Relaxed structures: R-3c GaF3(10-14) on Pm-3m SrTiO3(110)

2 cells of GaF3(10-14) on 3 of SrTiO3(110), with [20-2-1] along [1-11]; the film is strained by −1.0% and −4.8% in the plane and +1.1% along its normal. The learned potential PET-MAD placed the film on the substrate, for up to three pairs of terminations. DFT then relaxed up to 6 Å on each side of the interface, with the rest of the substrate held and the rest of the film rigid, and the same atoms of each slab alone.

The interface (84 F, 28 Ga, 63 O, 21 Sr and 21 Ti atoms), relaxed in r2SCAN+rVV10:
217
Lattice="3.902 5.5182 0 -7.804 5.5182 0 0 0 51.2" pbc="T T F"
O -5.85 4.438 6.733
O -1.948 4.438 6.733
O 1.954 4.438 6.733
O 0.002 2.602 7.638
O -3.9 8.12 7.638
O 0.002 8.12 7.638
Sr 0.002 0.075 7.815
Ti -1.95 3.034 7.761
Ti 1.952 3.034 7.761
Sr -3.901 5.593 7.815
Sr 0.001 5.593 7.815
Ti -1.95 8.552 7.761
O -5.852 6.721 9.052
O -1.95 6.721 9.052
O 1.952 6.721 9.052
O -1.952 3.964 9.312
O 1.951 3.964 9.312
O -1.952 9.482 9.312
O -3.902 5.501 10.547
O 0 5.502 10.547
Ti -5.851 5.583 10.539
Ti -1.949 5.583 10.539
Ti 1.953 5.583 10.539
O -3.902 11.02 10.547
Sr -3.901 2.793 10.585
Sr 0.001 2.793 10.585
Sr -3.901 8.312 10.585
O -1.951 1.38 11.931
O -5.853 4.139 11.931
O -1.951 4.139 11.931
O 1.951 4.139 11.931
O -5.853 6.898 11.931
O -1.951 6.898 11.931
Sr 0 0 13.311
O -3.902 2.759 13.311
Ti -1.951 2.759 13.311
O 0 2.759 13.311
Ti 1.951 2.759 13.311
Sr -3.902 5.518 13.311
Sr 0 5.518 13.311
O -3.902 8.277 13.311
Ti -1.951 8.277 13.311
O -1.951 1.38 14.691
O -5.853 4.139 14.691
O -1.951 4.139 14.691
O 1.951 4.139 14.691
O -5.853 6.898 14.691
O -1.951 6.898 14.691
O 0 0 16.07
Sr -3.902 2.759 16.07
Sr 0 2.759 16.07
Ti -5.853 5.518 16.07
O -3.902 5.518 16.07
Ti -1.951 5.518 16.07
O 0 5.518 16.07
Ti 1.951 5.518 16.07
Sr -3.902 8.277 16.07
O -1.951 1.38 17.45
O -5.853 4.139 17.45
O -1.951 4.139 17.45
O 1.951 4.139 17.45
O -5.853 6.898 17.45
O -1.951 6.898 17.45
Sr 0 0 18.829
O -3.902 2.759 18.829
Ti -1.951 2.759 18.829
O 0 2.759 18.829
Ti 1.951 2.759 18.829
Sr -3.902 5.518 18.829
Sr 0 5.518 18.829
O -3.902 8.277 18.829
Ti -1.951 8.277 18.829
O -1.957 1.391 20.226
O -5.838 4.128 20.205
O 1.943 4.089 20.242
O -1.976 4.17 20.171
O -5.84 6.855 20.16
O -1.966 6.929 20.263
O 0.004 5.497 21.549
Sr -3.906 8.296 21.545
O -3.918 11.008 21.517
Sr -3.867 2.769 21.56
Sr 0.007 2.765 21.562
Ti -5.841 5.539 21.551
O -3.919 5.526 21.627
Ti 1.977 5.513 21.619
Ti -1.93 5.552 21.595
O -1.916 4.042 22.843
O -5.988 6.935 22.853
O 1.948 6.847 23.011
O -2.028 9.658 22.969
O 1.964 4.199 23.067
O -1.864 6.717 23.122
O -3.901 7.982 24.044
Ti -1.916 2.846 24.239
O -3.928 2.879 24.167
O -0.042 2.768 24.307
Sr 0.015 5.441 24.292
Ti -5.712 8.169 24.283
Ti -1.911 8.354 24.284
Sr 0.03 0.11 24.396
Sr -3.897 5.468 24.44
O -1.923 4.26 25.519
O -5.894 6.871 25.526
O -2.469 9.38 25.65
F 1.595 6.809 25.724
F 2.63 4.045 25.866
F -1.102 6.923 26.089
F -4.371 5.182 26.736
F 0.044 4.927 27.105
Ga -3.547 9.355 27.172
Ga -1.742 4.157 27.297
F -7.29 5.702 27.277
Ga -5.521 6.503 27.304
Ga 0.344 6.782 27.303
F -3.931 7.576 27.278
F -3.252 3.052 27.431
F 1.37 2.449 28.16
F 1.91 6.322 28.231
F -2.454 5.454 28.347
F -2.018 9.058 28.287
F -1.039 3.175 28.72
F -4.559 9.645 28.808
F -0.579 6.929 28.937
F -5.081 5.94 29.075
Ga 0.494 2.75 29.811
F 0.822 4.568 29.811
Ga 2.435 5.486 29.846
F 0.103 0.945 29.867
F -3.779 3.734 29.904
Ga -1.481 8.3 29.898
Ga -3.47 5.562 29.956
F -3.092 7.375 29.952
F 1.537 6.857 30.829
F -5.76 7.907 30.832
F -1.853 5.168 30.856
F -2.361 9.677 30.85
F -0.457 3.028 31.445
F 2.95 4.731 31.5
F -0.956 7.522 31.538
F -4.332 5.737 31.61
F -2.906 3.422 32.484
Ga -1.322 4.371 32.486
F 0.261 5.318 32.478
F -6.808 6.182 32.484
Ga -5.224 7.13 32.486
Ga 0.628 7.13 32.484
F -3.641 8.077 32.478
Ga -3.274 9.889 32.484
F 1.687 2.976 33.448
F -2.215 5.735 33.448
F -1.702 1.228 33.455
F -5.604 3.987 33.455
F -0.802 3.59 34.145
F -4.704 6.349 34.145
F -0.288 7.353 34.138
F -4.19 10.113 34.138
F 0.407 1.386 35.097
Ga 0.774 3.198 35.102
F -3.495 4.145 35.097
F 1.142 5.008 35.103
Ga -3.128 5.957 35.102
Ga 2.726 5.957 35.105
F -2.76 7.768 35.103
Ga -1.176 8.716 35.105
F -2.069 1.803 36.067
F -5.971 4.562 36.067
F -1.556 5.573 36.073
F -5.458 8.332 36.073
F -0.142 3.421 36.757
F 3.246 5.176 36.763
F -4.044 6.18 36.757
F -0.657 7.935 36.763
F -2.614 3.835 37.722
Ga -1.03 4.784 37.724
F 0.553 5.731 37.716
F -6.516 6.595 37.722
Ga -4.932 7.543 37.724
Ga 0.919 7.543 37.721
F -3.349 8.49 37.716
Ga -2.982 10.302 37.721
F -1.411 1.641 38.692
F 1.979 3.389 38.685
F -5.312 4.4 38.692
F -1.923 6.148 38.685
F -0.524 4.023 39.391
F -4.426 6.782 39.391
F 0.02 7.767 39.384
F -3.882 10.526 39.384
Ga -0.86 0.84 40.338
F 0.722 1.811 40.315
Ga -4.762 3.599 40.338
Ga 1.046 3.636 40.342
F -3.18 4.57 40.315
F 1.427 5.452 40.318
Ga -2.856 6.395 40.342
F -2.475 8.211 40.318
F -1.687 2.262 41.236
F -5.588 5.021 41.236
F -1.258 6.093 41.27
F -5.16 8.852 41.27
F 0.157 3.898 42.038
F 3.577 5.618 42.036
F -3.745 6.657 42.038
F -0.325 8.378 42.036
F -2.356 4.347 42.81
F 0.923 6.175 42.814
F -6.258 7.106 42.81
F -2.979 8.934 42.814
Ga -2.579 2.479 42.876
Ga -6.481 5.238 42.876
Ga -0.751 5.303 42.904
Ga -4.653 8.062 42.904
F -1.565 2.381 44.277
F -5.467 5.14 44.277
F -1.116 6.108 44.384
F -5.018 8.867 44.384

The strained slab of R-3c GaF3(10-14) alone (84 F and 28 Ga atoms), relaxed in r2SCAN+rVV10:
112
Lattice="3.902 5.5182 0 -7.804 5.5182 0 0 0 32" pbc="T T F"
F -1.055 3.225 6.922
F 3.024 4.482 6.921
F -4.968 5.967 6.924
F -0.879 7.212 6.918
F -3.24 3.387 8.253
Ga -1.556 4.224 8.256
F 0.025 5.221 8.285
F -7.15 6.156 8.285
Ga -5.456 6.975 8.253
Ga 0.23 7.09 8.25
F -3.885 7.984 8.262
Ga -3.671 9.854 8.253
F 1.437 2.886 9.087
F -2.471 5.657 9.08
F 1.881 6.709 9.085
F -2.018 9.471 9.081
F -1.068 3.479 9.899
F -4.97 6.236 9.9
F -0.632 7.313 9.895
F -4.531 10.057 9.9
F 0.15 1.347 10.788
Ga 0.553 3.159 10.782
F -3.756 4.115 10.794
F 0.857 4.987 10.793
Ga -3.348 5.923 10.78
Ga 2.433 5.966 10.778
F -3.044 7.75 10.784
Ga -1.473 8.733 10.778
F -2.342 1.81 11.721
F -6.254 4.579 11.714
F -1.774 5.551 11.722
F -5.668 8.317 11.722
F -0.368 3.413 12.444
F 2.981 5.186 12.44
F -4.26 6.175 12.443
F -0.92 7.952 12.437
F -2.859 3.84 13.384
Ga -1.275 4.788 13.386
F 0.308 5.735 13.378
F -6.761 6.599 13.384
Ga -5.177 7.547 13.386
Ga 0.675 7.547 13.383
F -3.594 8.494 13.378
Ga -3.227 10.306 13.383
F 1.734 3.393 14.347
F -2.168 6.152 14.347
F -1.655 1.645 14.354
F -5.557 4.404 14.354
F -0.755 4.007 15.044
F -4.657 6.766 15.044
F -0.241 7.77 15.037
F -4.143 10.53 15.037
Ga -1.129 0.856 16.004
F 0.454 1.803 15.997
Ga -5.031 3.615 16.004
Ga 0.821 3.615 16.002
F -3.448 4.562 15.997
F 1.189 5.426 16.003
Ga -3.081 6.374 16.002
F -2.713 8.185 16.003
F -2.022 2.22 16.966
F -5.924 4.979 16.966
F -1.509 5.99 16.973
F -5.411 8.749 16.973
F -0.095 3.838 17.656
F 3.293 5.593 17.663
F -3.997 6.597 17.656
F -0.609 8.352 17.663
Ga -2.935 2.442 18.621
F -2.567 4.252 18.622
Ga -6.837 5.201 18.621
Ga -0.983 5.201 18.623
F 0.6 6.148 18.616
F -6.469 7.011 18.622
Ga -4.885 7.96 18.623
F -3.302 8.907 18.616
F -1.363 2.058 19.591
F 2.026 3.806 19.585
F -5.265 4.817 19.591
F -1.876 6.565 19.585
F -0.476 4.44 20.29
F -4.378 7.199 20.29
F 0.067 8.184 20.283
F -3.835 10.943 20.283
Ga -0.813 1.257 21.238
F 0.769 2.228 21.214
Ga -4.715 4.016 21.238
Ga 1.093 4.053 21.241
F -3.133 4.987 21.214
F 1.474 5.869 21.218
Ga -2.809 6.812 21.241
F -2.428 8.628 21.218
F -1.639 2.679 22.136
F -5.541 5.438 22.136
F -1.211 6.51 22.169
F -5.113 9.27 22.169
F -0.278 0.517 22.935
F -4.18 3.276 22.935
F 0.204 4.315 22.938
F -3.697 7.074 22.938
F -2.308 4.764 23.709
F 0.97 6.592 23.713
F -6.21 7.523 23.709
F -2.932 9.351 23.713
Ga -2.532 2.896 23.775
Ga -6.434 5.655 23.775
Ga -0.703 5.72 23.803
Ga -4.605 8.479 23.803
F -1.518 2.798 25.176
F -5.42 5.557 25.176
F -1.069 6.525 25.283
F -4.971 9.284 25.283
